Relaxed point defects in BiTe6Al3 (P-31m)

Each is one defect in a periodic cell, named by the atoms that it adds and removes. Nearby atoms may have rearranged, and its site needn't be the most stable one. Unless it was free, the lattice is the bulk crystal's, which may come from another functional.

One Te vacancy (Al18Bi6Te35, charge +2), relaxed in r2SCAN+rVV10:
59
Lattice="10.9856 6.3425 0 0 12.685 0 0 0 14.3037" pbc="T T T"
Bi 7.504 8.494 0.144
Bi 7.51 16.95 0.17
Te 2.606 8.235 1.639
Te 9.435 12.668 1.567
Te 2.618 4.335 1.656
Te 5.852 6.377 1.675
Te 10.145 8.15 1.7
Te 6.137 10.831 1.653
Te 6.249 14.544 1.653
Te 10.157 17.151 1.691
Al 9.802 12.706 4.097
Al 2.45 4.209 4.178
Al 6.126 6.361 4.196
Al 2.454 8.519 4.156
Al 9.699 8.488 4.185
Al 6.037 10.508 4.164
Al 6.053 14.902 4.153
Al 9.71 16.923 4.185
Te 1.223 6.372 5.28
Te 8.513 10.62 5.301
Te 8.52 14.797 5.287
Te 4.865 4.268 5.381
Te 8.532 6.357 5.378
Te 4.861 8.448 5.386
Te 5.017 12.703 5.439
Te 1.084 2.293 5.523
Te 1.117 10.449 5.506
Al 2.418 12.717 5.916
Te 2.368 12.678 8.782
Te 2.43 4.277 8.882
Te 2.436 8.39 8.9
Te 9.669 8.43 8.891
Te 6.105 10.513 8.866
Te 9.714 12.674 8.91
Te 6.102 14.827 8.856
Te 9.662 16.925 8.892
Te 6.019 6.34 9.025
Al 4.887 12.673 9.902
Al 1.142 2.227 9.976
Al 1.128 10.436 9.978
Al 4.842 4.148 10.105
Al 1.121 6.33 10.108
Al 4.844 8.521 10.132
Al 8.539 10.534 10.118
Al 8.529 14.815 10.104
Al 8.455 6.336 10.151
Te 5.159 12.618 12.417
Te 1.137 1.881 12.478
Te 1.037 10.783 12.485
Te 1.595 6.29 12.604
Te 8.406 10.833 12.634
Te 8.383 14.589 12.623
Te 4.851 4.451 12.662
Te 8.859 6.357 12.659
Te 4.852 8.22 12.692
Bi 3.75 14.816 14.03
Bi 3.625 10.499 14.076
Bi 0.022 8.362 14.218
Bi 0.045 4.236 14.29

One Te vacancy (Al18Bi6Te35, charge -2), relaxed in r2SCAN+rVV10:
59
Lattice="10.9856 6.3425 0 0 12.685 0 0 0 14.3037" pbc="T T T"
Bi 0.065 4.21 0.116
Bi 0.119 8.473 0.086
Bi 3.539 11.066 0.119
Bi 3.551 14.302 0.11
Te 5.785 6.362 1.667
Te 9.992 8.149 1.676
Te 2.66 8.374 1.748
Te 6.203 10.813 1.663
Te 9.508 12.714 1.687
Te 6.222 14.541 1.676
Te 9.951 17.161 1.689
Te 2.622 4.262 1.753
Al 2.284 12.697 3.461
Al 6.144 6.368 4.184
Al 9.823 8.517 4.193
Al 6.024 10.628 4.198
Al 9.789 12.693 4.216
Al 6.019 14.791 4.2
Al 9.8 16.848 4.21
Al 2.351 4.18 4.268
Al 2.344 8.531 4.258
Te 8.573 6.348 5.325
Te 8.505 10.582 5.317
Te 4.784 12.714 5.282
Te 8.49 14.79 5.344
Te 1.195 2.116 5.408
Te 4.871 4.267 5.357
Te 1.202 6.352 5.407
Te 4.862 8.469 5.353
Te 1.169 10.583 5.406
Te 2.5 4.244 8.949
Te 6.127 6.347 8.916
Te 9.808 8.433 8.916
Te 6.132 10.546 8.939
Te 2.454 12.667 8.931
Te 9.774 12.671 8.937
Te 6.126 14.8 8.926
Te 9.802 16.911 8.924
Te 2.494 8.416 8.968
Al 1.281 2.147 10.107
Al 1.197 6.324 10.145
Al 8.531 6.331 10.099
Al 1.273 10.51 10.129
Al 8.589 10.513 10.113
Al 4.875 12.675 10.076
Al 8.578 14.827 10.109
Al 4.95 4.227 10.175
Al 4.949 8.449 10.196
Te 1.07 1.882 12.605
Te 1.538 6.303 12.647
Te 8.78 6.315 12.612
Te 8.473 10.785 12.617
Te 1.028 10.854 12.623
Te 5.315 12.668 12.585
Te 8.505 14.601 12.619
Te 4.652 4.35 12.666
Te 4.674 8.323 12.688
Bi 7.223 4.217 14.245
Bi 7.259 8.46 14.255

One Te vacancy (Al18Bi6Te35, charge +1, atomic moments summing to 0.5 μB), loosely relaxed in r2SCAN+rVV10:
59
Lattice="10.9856 6.3425 0 0 12.685 0 0 0 14.3037" pbc="T T T"
Bi 7.486 8.492 0.103
Bi 7.455 16.942 0.119
Te 2.632 4.364 1.647
Te 2.612 8.238 1.619
Te 9.444 12.678 1.591
Te 6.26 14.541 1.642
Te 5.861 6.383 1.671
Te 10.138 8.164 1.68
Te 6.165 10.821 1.651
Te 10.114 17.174 1.658
Al 2.409 8.483 4.136
Al 9.795 12.684 4.118
Al 2.428 4.2 4.165
Al 6.13 6.357 4.197
Al 9.728 8.484 4.175
Al 6.03 10.525 4.167
Al 6.059 14.877 4.15
Al 9.719 16.877 4.155
Te 1.225 6.34 5.279
Te 8.547 6.337 5.346
Te 8.503 10.585 5.29
Te 8.516 14.79 5.276
Te 4.864 4.262 5.36
Te 4.839 8.445 5.357
Te 1.084 10.382 5.444
Te 5.017 12.715 5.393
Te 1.083 2.326 5.5
Al 2.388 12.69 5.916
Te 2.435 4.263 8.887
Te 2.445 8.405 8.894
Te 9.697 8.428 8.894
Te 6.095 10.53 8.89
Te 2.391 12.689 8.887
Te 9.71 12.678 8.89
Te 6.094 14.816 8.879
Te 9.689 16.934 8.879
Te 6.032 6.341 8.988
Al 1.163 2.215 10.028
Al 1.152 10.454 10.007
Al 4.885 12.677 9.995
Al 4.855 4.165 10.108
Al 1.126 6.335 10.079
Al 8.462 6.335 10.126
Al 4.857 8.508 10.139
Al 8.545 10.531 10.101
Al 8.54 14.828 10.084
Te 1.126 1.882 12.53
Te 1.044 10.795 12.511
Te 5.225 12.63 12.503
Te 1.568 6.315 12.576
Te 8.844 6.346 12.636
Te 8.434 10.828 12.616
Te 8.413 14.604 12.6
Te 4.788 4.448 12.664
Te 4.815 8.252 12.698
Bi 3.736 14.765 14.116
Bi 0.033 8.393 14.242
Bi 3.617 10.587 14.159
Bi 0.062 4.251 14.294

One Te vacancy (Al18Bi6Te35, charge -1, atomic moments summing to 0.6 μB), relaxed in r2SCAN+rVV10:
59
Lattice="10.9856 6.3425 0 0 12.685 0 0 0 14.3037" pbc="T T T"
Bi 7.284 4.238 -0.001
Bi 0.073 8.452 0.032
Bi 0.036 4.222 0.075
Bi 3.553 10.925 0.132
Bi 3.591 14.456 0.106
Te 2.616 4.334 1.715
Te 5.805 6.37 1.682
Te 10.02 8.145 1.663
Te 2.64 8.317 1.703
Te 6.211 10.807 1.664
Te 9.493 12.708 1.684
Te 6.254 14.556 1.686
Te 9.969 17.16 1.673
Al 2.391 12.706 3.431
Al 2.374 4.187 4.239
Al 6.139 6.371 4.201
Al 2.361 8.534 4.222
Al 9.801 8.507 4.177
Al 6.032 10.608 4.199
Al 9.789 12.696 4.209
Al 6.037 14.811 4.21
Al 9.777 16.865 4.195
Te 4.772 12.714 5.244
Te 1.234 2.06 5.298
Te 8.565 6.353 5.338
Te 1.207 10.648 5.293
Te 8.515 10.578 5.318
Te 4.866 4.267 5.364
Te 1.21 6.358 5.385
Te 4.853 8.474 5.357
Te 8.508 14.797 5.357
Te 9.801 8.426 8.919
Te 2.449 12.663 8.936
Te 9.762 12.668 8.935
Te 6.113 14.794 8.948
Te 9.792 16.914 8.921
Te 2.481 4.225 8.953
Te 6.078 6.335 9.005
Te 2.485 8.421 8.975
Te 6.119 10.542 8.969
Al 1.268 2.129 10.114
Al 1.186 6.32 10.13
Al 8.522 6.328 10.102
Al 1.258 10.516 10.123
Al 8.591 10.507 10.118
Al 4.862 12.672 10.102
Al 8.579 14.826 10.108
Al 4.909 4.181 10.205
Al 4.916 8.478 10.233
Te 1.081 1.875 12.623
Te 1.529 6.305 12.633
Te 8.797 6.324 12.617
Te 1.038 10.836 12.627
Te 8.445 10.8 12.624
Te 5.27 12.662 12.614
Te 8.458 14.599 12.622
Te 4.644 4.339 12.73
Te 4.672 8.327 12.756
Bi 7.322 8.458 14.299

One Al vacancy (Al17Bi6Te36, charge -3), relaxed in r2SCAN+rVV10:
59
Lattice="10.9856 6.3425 0 0 12.685 0 0 0 14.3037" pbc="T T T"
Bi 0.013 4.221 0.023
Bi 0.039 8.48 0.013
Bi 7.327 8.466 0
Bi 3.565 10.731 0.184
Bi 3.58 14.641 0.176
Te 2.575 4.449 1.701
Te 5.802 6.374 1.653
Te 2.597 8.224 1.696
Te 9.967 8.188 1.66
Te 6.243 10.774 1.699
Te 9.502 12.711 1.676
Te 6.267 14.573 1.683
Te 9.887 17.149 1.658
Te 2.369 12.696 1.954
Al 2.338 4.13 4.231
Al 6.143 6.373 4.183
Al 9.865 8.536 4.203
Al 2.325 8.576 4.223
Al 9.8 12.687 4.212
Al 6.036 14.731 4.233
Al 9.837 16.843 4.201
Al 6.033 10.679 4.252
Te 4.871 4.254 5.307
Te 1.24 6.348 5.335
Te 8.581 6.352 5.29
Te 4.849 8.478 5.318
Te 8.53 10.577 5.317
Te 8.52 14.801 5.317
Te 1.204 2.118 5.364
Te 1.171 10.579 5.359
Te 4.906 12.712 5.405
Te 2.472 4.243 8.9
Te 6.113 6.334 8.87
Te 2.471 8.422 8.912
Te 9.772 8.436 8.9
Te 6.114 10.572 8.908
Te 2.424 12.667 8.898
Te 9.76 12.675 8.92
Te 6.109 14.775 8.907
Te 9.771 16.913 8.899
Al 1.254 2.152 10.075
Al 4.933 4.2 10.108
Al 1.196 6.33 10.103
Al 8.5 6.331 10.09
Al 4.936 8.465 10.115
Al 1.249 10.507 10.096
Al 8.562 10.517 10.097
Al 4.824 12.671 10.114
Al 8.556 14.833 10.088
Te 1.089 1.901 12.577
Te 4.698 4.405 12.589
Te 1.531 6.331 12.605
Te 8.808 6.324 12.593
Te 4.757 8.31 12.601
Te 1.056 10.827 12.592
Te 8.411 10.82 12.6
Te 5.146 12.669 12.619
Te 8.434 14.586 12.595
Bi 7.26 4.227 14.28

One Al vacancy (Al17Bi6Te36, charge -2, atomic moments summing to 0.6 μB), relaxed in r2SCAN+rVV10:
59
Lattice="10.9856 6.3425 0 0 12.685 0 0 0 14.3037" pbc="T T T"
Bi 10.981 10.587 0.021
Bi 3.547 10.692 0.163
Bi 3.566 14.676 0.161
Te 5.823 6.378 1.647
Te 9.958 17.162 1.644
Te 2.568 4.468 1.69
Te 2.589 8.21 1.696
Te 10.008 8.185 1.652
Te 6.212 10.796 1.669
Te 9.462 12.715 1.669
Te 6.258 14.579 1.661
Te 2.425 12.691 2.117
Al 2.334 4.136 4.226
Al 6.152 6.372 4.178
Al 9.872 8.529 4.203
Al 2.321 8.57 4.227
Al 6.03 10.658 4.227
Al 9.795 12.689 4.205
Al 6.034 14.759 4.214
Al 9.852 16.854 4.2
Te 4.865 4.261 5.298
Te 1.23 6.346 5.329
Te 8.588 6.351 5.285
Te 4.849 8.474 5.306
Te 8.521 10.575 5.294
Te 4.83 12.716 5.29
Te 8.512 14.807 5.298
Te 1.204 2.129 5.374
Te 1.172 10.564 5.385
Te 2.482 4.222 8.912
Te 6.096 6.337 8.92
Te 2.489 8.423 8.924
Te 9.789 8.43 8.902
Te 6.114 10.57 8.934
Te 2.441 12.666 8.91
Te 9.768 12.67 8.905
Te 6.111 14.768 8.922
Te 9.782 16.911 8.893
Al 1.263 2.134 10.089
Al 4.929 4.183 10.127
Al 1.201 6.323 10.083
Al 8.512 6.327 10.078
Al 1.257 10.51 10.085
Al 8.579 10.514 10.09
Al 4.835 12.67 10.134
Al 8.572 14.826 10.076
Al 4.93 8.478 10.154
Te 1.071 1.9 12.601
Te 4.683 4.401 12.626
Te 1.534 6.324 12.59
Te 8.802 6.335 12.587
Te 1.037 10.821 12.587
Te 8.4 10.836 12.59
Te 5.134 12.674 12.649
Te 8.427 14.584 12.587
Te 4.737 8.288 12.66
Bi 7.273 4.247 14.248
Bi 0.034 8.459 14.298
Bi 7.337 8.475 14.292

One Bi vacancy (Al18Bi5Te36, charge -3), relaxed in r2SCAN+rVV10:
59
Lattice="10.9856 6.3425 0 0 12.685 0 0 0 14.3037" pbc="T T T"
Bi 7.511 8.549 0.005
Bi 7.297 4.236 0.051
Te 2.302 4.426 1.615
Te 10.016 8.484 1.636
Te 9.667 12.481 1.609
Te 5.823 6.388 1.683
Te 2.631 8.203 1.662
Te 6.224 10.825 1.668
Te 2.1 12.697 1.652
Te 6.237 14.536 1.673
Te 9.898 17.111 1.683
Al 2.454 4.188 4.082
Al 9.723 8.481 4.105
Al 9.81 12.725 4.082
Al 6.14 6.323 4.175
Al 2.41 8.485 4.161
Al 6.107 10.54 4.172
Al 2.473 12.716 4.153
Al 6.114 14.847 4.162
Al 9.724 16.904 4.177
Te 1.205 2.112 5.341
Te 1.247 6.339 5.337
Te 4.875 8.45 5.349
Te 1.217 10.595 5.34
Te 8.546 10.611 5.343
Te 4.895 12.693 5.337
Te 4.877 4.227 5.363
Te 8.545 6.359 5.373
Te 8.555 14.796 5.367
Te 2.438 8.441 8.923
Te 6.116 10.558 8.929
Te 2.449 12.689 8.938
Te 2.448 4.235 8.954
Te 6.097 6.329 8.958
Te 9.794 8.43 8.96
Te 9.749 12.656 8.955
Te 6.119 14.772 8.963
Te 9.777 16.916 8.953
Al 4.886 4.179 10.138
Al 8.519 6.352 10.141
Al 4.88 8.489 10.12
Al 1.267 10.543 10.122
Al 4.855 12.645 10.14
Al 8.586 14.803 10.13
Al 1.272 2.123 10.216
Al 1.193 6.36 10.197
Al 8.538 10.509 10.211
Te 4.714 4.524 12.635
Te 8.866 6.305 12.644
Te 4.787 8.243 12.614
Te 1.047 10.798 12.61
Te 5.18 12.697 12.632
Te 8.393 14.563 12.635
Te 0.984 2.146 12.682
Te 1.34 6.127 12.668
Te 8.691 10.755 12.683
Bi 3.501 2.213 14.295
Bi 0.017 8.256 14.293
Bi 3.642 10.593 14.252

One Bi vacancy (Al18Bi5Te36, charge -2, atomic moments summing to 0.6 μB), loosely relaxed in r2SCAN+rVV10:
59
Lattice="10.9856 6.3425 0 0 12.685 0 0 0 14.3037" pbc="T T T"
Bi 3.513 2.201 0
Bi 7.292 4.235 0.035
Bi 7.48 8.509 0.006
Te 2.295 4.447 1.607
Te 10.005 8.519 1.626
Te 9.741 12.453 1.611
Te 6.291 14.512 1.644
Te 5.803 6.372 1.662
Te 2.639 8.216 1.666
Te 6.263 10.829 1.651
Te 2.088 12.721 1.657
Te 9.888 17.156 1.657
Al 2.437 4.196 4.089
Al 9.724 8.479 4.109
Al 9.814 12.707 4.112
Al 6.114 14.839 4.14
Al 6.135 6.33 4.163
Al 2.408 8.497 4.168
Al 6.113 10.543 4.162
Al 2.471 12.719 4.159
Al 9.73 16.906 4.158
Te 1.201 2.115 5.339
Te 4.874 4.222 5.331
Te 1.25 6.343 5.342
Te 4.878 8.455 5.337
Te 1.209 10.602 5.34
Te 4.9 12.694 5.324
Te 8.557 14.794 5.336
Te 8.542 6.353 5.354
Te 8.544 10.601 5.35
Te 2.443 8.435 8.948
Te 9.755 12.659 8.949
Te 2.45 4.228 8.962
Te 6.092 6.331 8.958
Te 9.804 8.424 8.955
Te 6.124 10.553 8.958
Te 2.458 12.684 8.97
Te 6.123 14.77 8.972
Te 9.784 16.912 8.955
Al 4.888 4.178 10.141
Al 8.517 6.345 10.125
Al 4.885 8.479 10.141
Al 1.264 10.538 10.137
Al 8.591 14.801 10.133
Al 1.265 2.121 10.221
Al 1.193 6.348 10.187
Al 8.562 10.507 10.178
Al 4.869 12.648 10.156
Te 4.678 4.53 12.639
Te 8.862 6.306 12.632
Te 4.726 8.23 12.641
Te 1.046 10.827 12.633
Te 8.416 14.551 12.645
Te 0.961 2.152 12.7
Te 1.247 6.085 12.681
Te 8.669 10.763 12.674
Te 5.222 12.679 12.655
Bi 0.035 8.314 14.298
Bi 3.641 10.611 14.261

One interstitial Te atom (Al18Bi6Te37, charge -2), loosely relaxed in r2SCAN+rVV10:
61
Lattice="10.9856 6.3425 0 0 12.685 0 0 0 14.3037" pbc="T T T"
Bi 10.905 14.915 0.074
Te 5.667 6.541 1.583
Te 2.514 8.323 1.637
Te 9.932 8.274 1.586
Te 2.447 4.678 1.7
Te 6.212 10.79 1.704
Te 9.39 12.765 1.713
Te 1.884 12.454 1.947
Te 10.274 17.355 1.91
Te 4.536 13.976 2.415
Te 7.55 15.774 2.503
Al 3.028 3.123 3.633
Al 6.552 5.312 3.643
Al 9.765 8.318 4.133
Al 2.424 8.298 4.236
Al 6.006 10.292 4.215
Al 9.901 12.562 4.231
Al 9.767 16.614 4.345
Al 2.445 12.325 4.481
Al 6.172 14.543 4.537
Te 1.291 6.15 5.246
Te 4.866 8.202 5.226
Te 1.266 1.924 5.3
Te 8.526 6.166 5.271
Te 8.547 10.406 5.27
Te 4.865 4.071 5.384
Te 1.197 10.281 5.583
Te 4.899 12.325 5.657
Te 8.67 14.495 5.702
Te 2.276 4.233 8.744
Te 6.099 6.444 8.7
Te 9.704 8.503 8.824
Te 6.071 14.741 8.82
Te 2.404 8.438 8.935
Te 6.069 10.613 8.948
Te 9.702 12.688 8.943
Te 9.724 16.935 8.908
Te 2.363 12.691 8.951
Al 4.823 4.254 9.692
Al 8.462 6.406 10.026
Al 4.878 8.484 10.038
Al 1.129 2.178 10.087
Al 1.136 6.322 10.077
Al 1.182 10.535 10.116
Al 8.521 10.545 10.107
Al 4.782 12.714 10.138
Al 8.491 14.854 10.094
Te 4.512 4.919 12.074
Te 8.746 6.32 12.511
Te 1.074 1.984 12.581
Te 1.382 6.504 12.603
Te 4.741 8.426 12.578
Te 1.019 10.889 12.622
Te 8.311 10.934 12.598
Te 5.082 12.866 12.637
Te 8.321 14.7 12.594
Bi 3.943 2.75 14.137
Bi 6.678 4.238 14.105
Bi 7.386 8.467 14.182
Bi 10.926 10.657 14.204
Bi 3.633 10.689 14.293

One interstitial Te atom (Al18Bi6Te37, charge -1, atomic moments summing to 0.6 μB), loosely relaxed in r2SCAN+rVV10:
61
Lattice="10.9856 6.3425 0 0 12.685 0 0 0 14.3037" pbc="T T T"
Bi 3.599 10.666 0.001
Bi 10.914 14.92 0.092
Te 2.446 4.648 1.643
Te 5.674 6.558 1.573
Te 2.526 8.292 1.64
Te 9.941 8.25 1.586
Te 6.196 10.823 1.715
Te 9.355 12.8 1.728
Te 1.903 12.457 1.936
Te 10.238 17.335 1.916
Te 4.539 14.006 2.389
Te 7.511 15.768 2.451
Al 3.022 3.136 3.623
Al 6.567 5.295 3.619
Al 9.776 8.304 4.142
Al 6.036 10.276 4.227
Al 9.917 12.54 4.238
Al 2.441 8.285 4.25
Al 9.799 16.631 4.369
Al 2.437 12.312 4.473
Al 6.184 14.544 4.524
Te 1.315 6.123 5.237
Te 4.882 8.197 5.241
Te 1.279 1.919 5.294
Te 8.519 6.16 5.274
Te 8.572 10.389 5.293
Te 4.874 4.067 5.358
Te 1.217 10.258 5.602
Te 4.902 12.333 5.597
Te 8.694 14.503 5.657
Te 6.1 6.437 8.721
Te 2.287 4.234 8.767
Te 6.076 14.748 8.84
Te 2.409 8.427 8.923
Te 9.723 8.469 8.896
Te 6.089 10.601 8.935
Te 2.359 12.685 8.947
Te 9.694 12.675 8.929
Te 9.735 16.93 8.917
Al 4.829 4.251 9.711
Al 8.45 6.365 10.044
Al 4.876 8.496 10.038
Al 1.175 2.169 10.096
Al 1.121 6.334 10.073
Al 1.199 10.517 10.12
Al 8.525 10.541 10.121
Al 4.787 12.691 10.11
Al 8.507 14.843 10.089
Te 4.485 4.946 12.111
Te 1.073 2.009 12.622
Te 8.721 6.348 12.562
Te 1.356 6.49 12.602
Te 4.75 8.43 12.576
Te 1.006 10.885 12.625
Te 8.297 10.954 12.61
Te 5.051 12.846 12.616
Te 8.314 14.717 12.598
Bi 3.821 2.715 14.005
Bi 6.762 4.359 13.984
Bi 7.35 8.55 14.272
Bi 10.863 10.711 14.281

One interstitial Al atom (Al19Bi6Te36, charge +3), loosely relaxed in r2SCAN+rVV10:
61
Lattice="10.9856 6.3425 0 0 12.685 0 0 0 14.3037" pbc="T T T"
Bi 0.028 8.331 0.043
Bi 7.254 8.479 0.027
Bi 3.767 14.806 0.04
Bi 7.206 4.182 0.069
Bi 3.753 10.487 0.078
Bi 10.955 10.665 0.057
Al 0.01 12.658 0.056
Te 2.548 4.4 1.747
Te 5.799 6.358 1.732
Te 2.602 8.175 1.744
Te 9.864 8.273 1.707
Te 6.265 10.809 1.741
Te 2.252 12.667 1.71
Te 9.439 12.712 1.73
Te 6.291 14.507 1.724
Te 9.857 17.056 1.698
Al 6.069 14.879 4.244
Al 2.433 4.214 4.266
Al 6.129 6.357 4.25
Al 9.786 8.442 4.294
Al 2.44 8.483 4.258
Al 6.07 10.512 4.268
Al 2.411 12.694 4.301
Al 9.856 12.703 4.252
Al 9.795 16.966 4.29
Te 8.559 14.833 5.348
Te 4.878 4.26 5.44
Te 8.552 6.358 5.44
Te 1.227 10.584 5.448
Te 8.562 10.577 5.359
Te 4.876 12.701 5.361
Te 1.215 2.112 5.451
Te 1.253 6.352 5.45
Te 4.876 8.446 5.457
Te 6.108 10.606 8.95
Te 6.108 6.347 9.046
Te 2.421 8.48 9.036
Te 9.753 8.469 8.968
Te 2.431 12.691 8.962
Te 9.729 12.701 8.96
Te 6.11 14.791 8.97
Te 9.764 16.936 8.956
Te 2.422 4.22 9.061
Al 1.19 2.084 10.118
Al 8.569 6.358 10.109
Al 4.912 8.539 10.132
Al 1.193 10.611 10.108
Al 4.913 4.168 10.164
Al 1.128 6.356 10.152
Al 8.543 10.571 10.156
Al 4.854 12.695 10.157
Al 8.552 14.839 10.153
Te 1.125 1.948 12.707
Te 4.681 4.495 12.69
Te 1.549 6.297 12.675
Te 8.738 6.306 12.697
Te 4.739 8.178 12.655
Te 1.136 10.72 12.7
Te 8.373 10.824 12.675
Te 5.178 12.64 12.673
Te 8.431 14.598 12.669

One interstitial Al atom (Al19Bi6Te36, charge +2, atomic moments summing to 0.4 μB), relaxed in r2SCAN+rVV10:
61
Lattice="10.9856 6.3425 0 0 12.685 0 0 0 14.3037" pbc="T T T"
Bi 0.028 8.369 0.042
Bi 7.278 8.474 0.032
Bi 3.737 14.789 0.041
Bi 7.234 4.202 0.059
Bi 3.727 10.505 0.074
Bi 10.955 10.629 0.062
Al 0.006 12.662 0.054
Te 2.555 4.409 1.74
Te 5.798 6.36 1.731
Te 2.604 8.176 1.743
Te 6.259 10.813 1.742
Te 9.457 12.711 1.734
Te 6.283 14.525 1.724
Te 9.86 8.279 1.772
Te 2.263 12.668 1.767
Te 9.847 17.053 1.751
Al 6.135 6.358 4.248
Al 2.43 4.211 4.26
Al 2.438 8.494 4.256
Al 9.766 8.478 4.332
Al 6.081 10.539 4.274
Al 2.443 12.697 4.329
Al 9.83 12.707 4.263
Al 6.083 14.861 4.252
Al 9.776 16.938 4.318
Te 4.88 4.254 5.427
Te 1.246 6.356 5.434
Te 4.884 8.457 5.442
Te 8.544 10.612 5.419
Te 4.902 12.707 5.411
Te 8.542 14.807 5.406
Te 1.221 2.122 5.459
Te 8.545 6.359 5.451
Te 1.227 10.581 5.455
Te 9.761 16.922 8.95
Te 2.445 4.246 8.999
Te 6.078 6.34 8.994
Te 2.436 8.442 8.993
Te 9.757 8.464 8.955
Te 6.104 10.59 8.965
Te 2.434 12.688 8.953
Te 9.738 12.691 8.975
Te 6.102 14.792 8.982
Al 1.212 2.115 10.088
Al 1.154 6.343 10.147
Al 8.535 6.351 10.076
Al 4.902 8.51 10.133
Al 1.213 10.577 10.076
Al 4.901 4.186 10.156
Al 8.548 10.553 10.155
Al 4.846 12.687 10.158
Al 8.551 14.835 10.151
Te 8.731 6.316 12.637
Te 1.143 10.718 12.641
Te 1.126 1.949 12.653
Te 4.69 4.479 12.688
Te 1.527 6.297 12.676
Te 4.74 8.184 12.661
Te 8.379 10.826 12.673
Te 5.18 12.642 12.673
Te 8.428 14.594 12.668

One interstitial Bi atom (Al18Bi7Te36, charge +5, atomic moments summing to 1.2 μB), relaxed in r2SCAN+rVV10:
61
Lattice="10.9856 6.3425 0 0 12.685 0 0 0 14.3037" pbc="T T T"
Bi 7.146 4.242 0.01
Bi 10.936 10.689 0.027
Bi 3.784 10.463 0.071
Te 2.58 4.43 1.62
Te 5.682 6.448 1.686
Te 2.67 8.097 1.719
Te 6.276 10.86 1.713
Te 9.46 12.735 1.692
Te 6.334 14.53 1.681
Te 9.714 8.451 1.829
Te 2.452 12.662 1.837
Te 9.728 16.886 1.802
Al 2.421 4.204 4.201
Al 6.091 6.374 4.242
Al 9.823 12.715 4.249
Al 6.091 14.862 4.231
Al 2.457 8.477 4.268
Al 6.081 10.534 4.261
Al 9.758 8.485 4.396
Al 2.456 12.694 4.407
Al 9.763 16.935 4.374
Te 4.857 4.254 5.365
Te 1.251 6.335 5.384
Te 8.499 6.361 5.442
Te 4.882 8.464 5.443
Te 8.534 10.631 5.402
Te 4.931 12.708 5.397
Te 8.532 14.798 5.401
Te 1.232 2.146 5.454
Te 1.232 10.555 5.455
Te 9.753 8.474 8.844
Te 9.753 16.881 8.844
Te 2.454 4.232 8.902
Te 6.054 6.319 8.905
Te 2.453 8.397 8.899
Te 6.104 10.565 8.863
Te 2.488 12.668 8.859
Te 9.734 12.693 8.922
Te 6.129 14.773 8.941
Al 1.222 2.094 9.923
Al 8.531 6.334 9.889
Al 1.227 10.544 9.901
Al 4.905 8.493 10.043
Al 8.53 10.55 10.036
Al 4.894 4.167 10.074
Al 1.163 6.314 10.055
Al 4.895 12.654 10.065
Al 8.564 14.825 10.104
Te 1.253 2.15 12.495
Te 8.522 6.359 12.46
Te 1.28 10.574 12.469
Te 4.643 4.496 12.624
Te 1.523 6.298 12.612
Te 4.713 8.167 12.591
Te 8.316 10.929 12.586
Te 5.304 12.581 12.622
Te 8.407 14.6 12.685
Bi 7.206 8.563 14.236
Bi 10.984 6.342 14.288
Bi 0.049 8.345 14.283
Bi 3.831 14.781 14.297

One interstitial Bi atom (Al18Bi7Te36, charge +3), relaxed in r2SCAN+rVV10:
61
Lattice="10.9856 6.3425 0 0 12.685 0 0 0 14.3037" pbc="T T T"
Bi 3.759 10.505 0.019
Bi 10.95 10.691 0.015
Bi 3.776 14.826 0.01
Te 2.557 4.434 1.694
Te 5.791 6.373 1.681
Te 2.612 8.179 1.692
Te 6.262 10.855 1.684
Te 9.431 12.725 1.675
Te 6.3 14.525 1.666
Te 9.747 8.464 1.843
Te 2.448 12.678 1.845
Te 9.752 16.888 1.828
Al 2.435 4.22 4.216
Al 6.134 6.358 4.2
Al 2.435 8.492 4.207
Al 6.072 10.521 4.22
Al 9.844 12.709 4.211
Al 6.082 14.878 4.202
Al 9.774 8.477 4.406
Al 2.448 12.705 4.408
Al 9.781 16.947 4.39
Te 4.88 4.261 5.382
Te 1.249 6.358 5.392
Te 4.878 8.451 5.395
Te 8.529 10.633 5.377
Te 4.937 12.707 5.373
Te 8.535 14.792 5.369
Te 1.24 2.154 5.487
Te 8.519 6.364 5.475
Te 1.246 10.56 5.477
Te 9.739 8.469 8.823
Te 2.47 12.664 8.825
Te 9.746 16.873 8.814
Te 2.453 4.237 8.934
Te 6.048 6.321 8.929
Te 2.457 8.394 8.924
Te 6.109 10.577 8.909
Te 9.737 12.67 8.913
Te 6.107 14.767 8.924
Al 1.206 2.08 9.907
Al 8.538 6.323 9.889
Al 1.212 10.55 9.89
Al 4.905 4.15 10.105
Al 1.143 6.319 10.094
Al 4.915 8.507 10.083
Al 8.551 10.535 10.097
Al 4.852 12.669 10.106
Al 8.552 14.808 10.09
Te 1.236 2.147 12.47
Te 8.526 6.35 12.453
Te 1.24 10.559 12.454
Te 4.683 4.503 12.64
Te 1.553 6.305 12.63
Te 4.722 8.175 12.62
Te 8.372 10.849 12.611
Te 5.192 12.656 12.624
Te 8.426 14.594 12.612
Bi 7.207 4.201 14.299
Bi 10.984 6.344 14.288
Bi 0.033 8.339 14.291
Bi 7.225 8.525 14.287
